Relaxed structures from a DFT study of Hhfac adsorbed on Ru(0001)

They can include metastable forms and reference structures, such as a clean host or a free molecule. Learned potentials proposed many of the starting structures, and made any amorphous part.

A slab (C5F6H2O2Ru100), relaxed in rev-vdW-DF2 with the first 50 atoms held:
115
Lattice="13.5531 0 0 -6.7765 11.7373 0 0 0 25" pbc="T T F"
Ru 0 1.565 6
Ru 2.711 1.565 6
Ru 5.421 1.565 6
Ru 8.132 1.565 6
Ru 10.842 1.565 6
Ru -1.355 3.912 6
Ru 1.355 3.912 6
Ru 4.066 3.912 6
Ru 6.777 3.912 6
Ru 9.487 3.912 6
Ru -2.711 6.26 6
Ru 0 6.26 6
Ru 2.711 6.26 6
Ru 5.421 6.26 6
Ru 8.132 6.26 6
Ru -4.066 8.607 6
Ru -1.355 8.607 6
Ru 1.355 8.607 6
Ru 4.066 8.607 6
Ru 6.776 8.607 6
Ru -5.421 10.955 6
Ru -2.711 10.955 6
Ru 0 10.955 6
Ru 2.711 10.955 6
Ru 5.421 10.955 6
Ru 1.355 0.782 8.138
Ru 4.066 0.782 8.138
Ru 6.777 0.782 8.138
Ru 9.487 0.782 8.138
Ru 12.198 0.782 8.138
Ru 0 3.13 8.138
Ru 2.711 3.13 8.138
Ru 5.421 3.13 8.138
Ru 8.132 3.13 8.138
Ru 10.843 3.13 8.138
Ru -1.355 5.477 8.138
Ru 1.355 5.477 8.138
Ru 4.066 5.477 8.138
Ru 6.777 5.477 8.138
Ru 9.487 5.477 8.138
Ru -2.711 7.825 8.138
Ru 0 7.825 8.138
Ru 2.711 7.825 8.138
Ru 5.421 7.825 8.138
Ru 8.132 7.825 8.138
Ru -4.066 10.172 8.138
Ru -1.355 10.172 8.138
Ru 1.355 10.172 8.138
Ru 4.066 10.172 8.138
Ru 6.777 10.172 8.138
Ru 0.001 1.564 10.27
Ru 2.713 1.567 10.277
Ru 5.42 1.569 10.256
Ru 8.126 1.558 10.266
Ru 10.841 1.566 10.273
Ru -1.352 3.915 10.281
Ru 1.355 3.913 10.279
Ru 4.077 3.905 10.283
Ru 6.776 3.902 10.258
Ru 9.491 3.909 10.274
Ru -2.72 6.258 10.295
Ru -0.009 6.259 10.28
Ru 2.696 6.264 10.282
Ru 5.405 6.271 10.259
Ru 8.137 6.261 10.287
Ru -4.066 8.611 10.278
Ru -1.36 8.605 10.279
Ru 1.353 8.609 10.272
Ru 4.062 8.613 10.275
Ru 6.778 8.611 10.271
Ru -0.005 10.949 10.282
Ru -5.422 10.958 10.276
Ru -2.715 10.955 10.279
Ru 2.712 10.953 10.278
Ru 5.423 10.955 10.274
Ru 6.774 0.744 12.325
Ru 9.501 0.743 12.331
Ru 1.357 0.784 12.341
Ru 4.069 0.788 12.34
Ru 12.21 0.772 12.332
Ru 0.024 3.128 12.336
Ru 2.704 3.122 12.338
Ru 10.892 3.115 12.334
Ru -1.343 5.486 12.34
Ru 1.335 5.477 12.341
Ru 4.019 5.51 12.328
Ru 6.706 5.526 12.309
Ru -2.713 7.834 12.343
Ru -0.002 7.826 12.34
Ru 2.703 7.834 12.338
Ru 5.405 7.857 12.327
Ru 8.138 7.864 12.333
Ru -4.064 10.182 12.344
Ru -1.364 10.168 12.34
Ru 1.35 10.176 12.34
Ru 4.069 10.173 12.342
Ru 6.777 10.172 12.342
Ru 8.178 3.062 12.432
Ru 5.425 3.187 12.416
Ru 9.475 5.472 12.393
O 6.387 5.279 14.318
C 6.047 3.926 14.391
C 7.227 3.041 14.46
C 8.589 3.528 14.47
O 8.886 4.919 14.571
H 7.96 5.343 14.653
H 7.068 2.05 14.896
F 10.879 3.055 14.945
F 9.425 1.431 15.24
C 9.585 2.775 15.323
F 3.907 4.449 15.324
C 5.027 3.705 15.504
F 4.654 2.404 15.603
F 9.489 3.115 16.622
F 5.545 4.063 16.71

A slab (C5F6H2O2Ru100), relaxed in rev-vdW-DF2 with the first 50 atoms held:
115
Lattice="13.5531 0 0 -6.7765 11.7373 0 0 0 25" pbc="T T F"
Ru 0 1.565 6
Ru 2.711 1.565 6
Ru 5.421 1.565 6
Ru 8.132 1.565 6
Ru 10.842 1.565 6
Ru -1.355 3.912 6
Ru 1.355 3.912 6
Ru 4.066 3.912 6
Ru 6.777 3.912 6
Ru 9.487 3.912 6
Ru -2.711 6.26 6
Ru 0 6.26 6
Ru 2.711 6.26 6
Ru 5.421 6.26 6
Ru 8.132 6.26 6
Ru -4.066 8.607 6
Ru -1.355 8.607 6
Ru 1.355 8.607 6
Ru 4.066 8.607 6
Ru 6.776 8.607 6
Ru -5.421 10.955 6
Ru -2.711 10.955 6
Ru 0 10.955 6
Ru 2.711 10.955 6
Ru 5.421 10.955 6
Ru 1.355 0.782 8.138
Ru 4.066 0.782 8.138
Ru 6.777 0.782 8.138
Ru 9.487 0.782 8.138
Ru 12.198 0.782 8.138
Ru 0 3.13 8.138
Ru 2.711 3.13 8.138
Ru 5.421 3.13 8.138
Ru 8.132 3.13 8.138
Ru 10.843 3.13 8.138
Ru -1.355 5.477 8.138
Ru 1.355 5.477 8.138
Ru 4.066 5.477 8.138
Ru 6.777 5.477 8.138
Ru 9.487 5.477 8.138
Ru -2.711 7.825 8.138
Ru 0 7.825 8.138
Ru 2.711 7.825 8.138
Ru 5.421 7.825 8.138
Ru 8.132 7.825 8.138
Ru -4.066 10.172 8.138
Ru -1.355 10.172 8.138
Ru 1.355 10.172 8.138
Ru 4.066 10.172 8.138
Ru 6.777 10.172 8.138
Ru 0.002 1.566 10.268
Ru 2.71 1.565 10.284
Ru 5.418 1.563 10.278
Ru 8.128 1.563 10.281
Ru 10.826 1.566 10.273
Ru -1.358 3.918 10.271
Ru 1.358 3.913 10.276
Ru 4.062 3.914 10.281
Ru 6.779 3.911 10.277
Ru 9.487 3.916 10.275
Ru 5.42 6.244 10.279
Ru -2.712 6.261 10.275
Ru -0.005 6.262 10.269
Ru 2.711 6.264 10.278
Ru 8.134 6.256 10.274
Ru -4.069 8.608 10.276
Ru -1.358 8.608 10.272
Ru 1.355 8.613 10.276
Ru 4.062 8.617 10.273
Ru 6.766 8.593 10.255
Ru -5.407 10.957 10.261
Ru -2.704 10.957 10.279
Ru 0.001 10.954 10.281
Ru 2.723 10.95 10.289
Ru 5.409 10.959 10.257
Ru 4.067 0.783 12.338
Ru 6.772 0.785 12.343
Ru 9.47 0.801 12.336
Ru 12.24 0.836 12.338
Ru 2.711 3.141 12.342
Ru 5.423 3.128 12.34
Ru 8.136 3.126 12.342
Ru 10.835 3.144 12.333
Ru -0.003 3.181 12.326
Ru 4.055 5.446 12.335
Ru -1.355 5.484 12.34
Ru 1.355 5.481 12.335
Ru 6.791 5.46 12.335
Ru 9.485 5.477 12.345
Ru -2.715 7.831 12.34
Ru -0.012 7.822 12.333
Ru 2.67 7.813 12.331
Ru 5.426 7.799 12.346
Ru 8.151 7.816 12.327
Ru -4.035 10.154 12.337
Ru -1.349 10.17 12.343
Ru 1.337 10.184 12.34
Ru 6.82 10.167 12.323
Ru 1.304 0.789 12.391
Ru 4.067 10.168 12.554
O -0.086 0.52 14.076
C 6.478 10.868 14.304
O 5.121 8.138 14.492
C 4.357 9.354 14.518
C 5.009 10.632 14.497
H 5.973 8.278 14.968
H 4.484 11.443 15.019
F 2.48 8.034 15.15
F -4.883 10.749 15.279
C 3.203 9.144 15.479
F 2.357 10.194 15.512
C 7.368 10.461 15.474
F 7.309 9.093 15.72
F 6.992 11.056 16.628
F 3.658 8.945 16.742

A slab (C5F6H2O2Ru100), relaxed in rev-vdW-DF2 with the first 50 atoms held:
115
Lattice="13.5531 0 0 -6.7765 11.7373 0 0 0 25" pbc="T T F"
Ru 0 1.565 6
Ru 2.711 1.565 6
Ru 5.421 1.565 6
Ru 8.132 1.565 6
Ru 10.842 1.565 6
Ru -1.355 3.912 6
Ru 1.355 3.912 6
Ru 4.066 3.912 6
Ru 6.777 3.912 6
Ru 9.487 3.912 6
Ru -2.711 6.26 6
Ru 0 6.26 6
Ru 2.711 6.26 6
Ru 5.421 6.26 6
Ru 8.132 6.26 6
Ru -4.066 8.607 6
Ru -1.355 8.607 6
Ru 1.355 8.607 6
Ru 4.066 8.607 6
Ru 6.776 8.607 6
Ru -5.421 10.955 6
Ru -2.711 10.955 6
Ru 0 10.955 6
Ru 2.711 10.955 6
Ru 5.421 10.955 6
Ru 1.355 0.782 8.138
Ru 4.066 0.782 8.138
Ru 6.777 0.782 8.138
Ru 9.487 0.782 8.138
Ru 12.198 0.782 8.138
Ru 0 3.13 8.138
Ru 2.711 3.13 8.138
Ru 5.421 3.13 8.138
Ru 8.132 3.13 8.138
Ru 10.843 3.13 8.138
Ru -1.355 5.477 8.138
Ru 1.355 5.477 8.138
Ru 4.066 5.477 8.138
Ru 6.777 5.477 8.138
Ru 9.487 5.477 8.138
Ru -2.711 7.825 8.138
Ru 0 7.825 8.138
Ru 2.711 7.825 8.138
Ru 5.421 7.825 8.138
Ru 8.132 7.825 8.138
Ru -4.066 10.172 8.138
Ru -1.355 10.172 8.138
Ru 1.355 10.172 8.138
Ru 4.066 10.172 8.138
Ru 6.777 10.172 8.138
Ru 4.06 8.616 10.24
Ru 0 1.567 10.278
Ru 2.706 1.563 10.283
Ru 5.423 1.566 10.28
Ru 8.132 1.568 10.279
Ru 10.841 1.567 10.274
Ru -1.357 3.916 10.274
Ru 1.355 3.911 10.273
Ru 4.061 3.909 10.276
Ru 6.778 3.907 10.277
Ru 9.489 3.911 10.272
Ru -2.708 6.258 10.274
Ru 0 6.259 10.277
Ru 2.713 6.26 10.29
Ru 5.418 6.254 10.274
Ru 8.133 6.263 10.28
Ru -4.066 8.607 10.278
Ru -1.355 8.605 10.278
Ru 1.345 8.614 10.279
Ru 6.783 8.61 10.278
Ru -5.416 10.957 10.29
Ru -2.711 10.951 10.278
Ru -0.006 10.958 10.28
Ru 2.7 10.958 10.254
Ru 5.419 10.954 10.261
Ru 1.367 0.797 12.34
Ru 4.066 0.777 12.339
Ru 6.777 0.789 12.343
Ru 9.482 0.787 12.328
Ru 12.192 0.819 12.326
Ru -0.002 3.129 12.342
Ru 2.696 3.113 12.337
Ru 5.429 3.101 12.333
Ru 8.145 3.115 12.341
Ru 10.847 3.133 12.341
Ru 6.821 5.45 12.33
Ru -1.349 5.478 12.342
Ru 1.335 5.47 12.337
Ru 9.496 5.474 12.338
Ru -2.71 7.823 12.344
Ru -0.003 7.824 12.34
Ru 8.173 7.819 12.336
Ru -4.052 10.17 12.342
Ru -1.354 10.169 12.343
Ru 1.333 10.19 12.335
Ru 4.065 5.473 12.382
Ru 2.675 7.843 12.35
Ru 5.451 7.76 12.397
Ru 4.082 10.193 12.364
Ru 6.767 10.175 12.371
C 4.319 8.303 14.195
O 4.339 5.904 14.344
C 5.062 7.049 14.424
H 3.215 8.105 14.355
C 4.629 9.755 14.379
O 6.029 10.118 14.49
H 6.511 9.474 15.058
F 6.866 5.748 15.259
F 10.821 0.035 15.52
C 6.13 6.86 15.495
F 2.573 10.15 15.521
C 3.901 10.43 15.533
F 7.038 7.898 15.591
F 5.576 6.731 16.715
F 4.389 9.991 16.732

A slab (C5F6H2O2Ru100), relaxed in rev-vdW-DF2 with the first 50 atoms held:
115
Lattice="13.5531 0 0 -6.7765 11.7373 0 0 0 25" pbc="T T F"
Ru 0 1.565 6
Ru 2.711 1.565 6
Ru 5.421 1.565 6
Ru 8.132 1.565 6
Ru 10.842 1.565 6
Ru -1.355 3.912 6
Ru 1.355 3.912 6
Ru 4.066 3.912 6
Ru 6.777 3.912 6
Ru 9.487 3.912 6
Ru -2.711 6.26 6
Ru 0 6.26 6
Ru 2.711 6.26 6
Ru 5.421 6.26 6
Ru 8.132 6.26 6
Ru -4.066 8.607 6
Ru -1.355 8.607 6
Ru 1.355 8.607 6
Ru 4.066 8.607 6
Ru 6.776 8.607 6
Ru -5.421 10.955 6
Ru -2.711 10.955 6
Ru 0 10.955 6
Ru 2.711 10.955 6
Ru 5.421 10.955 6
Ru 1.355 0.782 8.138
Ru 4.066 0.782 8.138
Ru 6.777 0.782 8.138
Ru 9.487 0.782 8.138
Ru 12.198 0.782 8.138
Ru 0 3.13 8.138
Ru 2.711 3.13 8.138
Ru 5.421 3.13 8.138
Ru 8.132 3.13 8.138
Ru 10.843 3.13 8.138
Ru -1.355 5.477 8.138
Ru 1.355 5.477 8.138
Ru 4.066 5.477 8.138
Ru 6.777 5.477 8.138
Ru 9.487 5.477 8.138
Ru -2.711 7.825 8.138
Ru 0 7.825 8.138
Ru 2.711 7.825 8.138
Ru 5.421 7.825 8.138
Ru 8.132 7.825 8.138
Ru -4.066 10.172 8.138
Ru -1.355 10.172 8.138
Ru 1.355 10.172 8.138
Ru 4.066 10.172 8.138
Ru 6.777 10.172 8.138
Ru 0.003 1.562 10.289
Ru 2.711 1.569 10.281
Ru 5.425 1.562 10.27
Ru 8.129 1.563 10.273
Ru 10.846 1.568 10.268
Ru -1.343 3.915 10.286
Ru 1.359 3.91 10.278
Ru 4.06 3.913 10.275
Ru 6.778 3.911 10.274
Ru 9.488 3.91 10.278
Ru -2.72 6.26 10.277
Ru 0.003 6.259 10.27
Ru 2.704 6.257 10.278
Ru 5.421 6.257 10.277
Ru 8.129 6.257 10.276
Ru -4.065 8.607 10.279
Ru -1.357 8.608 10.274
Ru 1.358 8.605 10.274
Ru 4.064 8.606 10.279
Ru 6.777 8.607 10.271
Ru -5.419 10.949 10.276
Ru -2.71 10.954 10.273
Ru 0 10.96 10.27
Ru 2.709 10.956 10.272
Ru 5.417 10.953 10.278
Ru 1.37 0.728 12.336
Ru 12.174 0.743 12.328
Ru 4.083 0.774 12.33
Ru 6.777 0.783 12.34
Ru 9.493 0.782 12.336
Ru 2.744 3.118 12.336
Ru 5.42 3.131 12.332
Ru 8.131 3.127 12.34
Ru 10.804 3.128 12.324
Ru 4.097 5.489 12.332
Ru 6.776 5.47 12.341
Ru 9.471 5.475 12.336
Ru -2.732 7.838 12.33
Ru 2.734 7.839 12.337
Ru 5.425 7.823 12.337
Ru 8.132 7.821 12.337
Ru -0.001 7.875 12.325
Ru -4.052 10.163 12.338
Ru -1.362 10.18 12.333
Ru 1.362 10.188 12.33
Ru 4.059 10.168 12.34
Ru 6.773 10.154 12.333
Ru -1.376 5.511 12.353
Ru 0.001 3.033 12.466
Ru 1.375 5.517 12.516
O -0.445 3.097 14.517
C 0.895 3.276 14.478
C 1.434 4.652 14.532
O -0.872 5.546 14.502
C 0.539 5.784 14.476
H -0.951 4.534 14.683
F 1.307 0.965 15.01
H 2.389 4.789 15.048
F 0.106 8.056 15.038
C 1.622 2.249 15.344
F 2.971 2.376 15.287
C 0.836 6.953 15.391
F 2.143 7.301 15.375
F 1.261 2.412 16.637
F 0.506 6.67 16.672
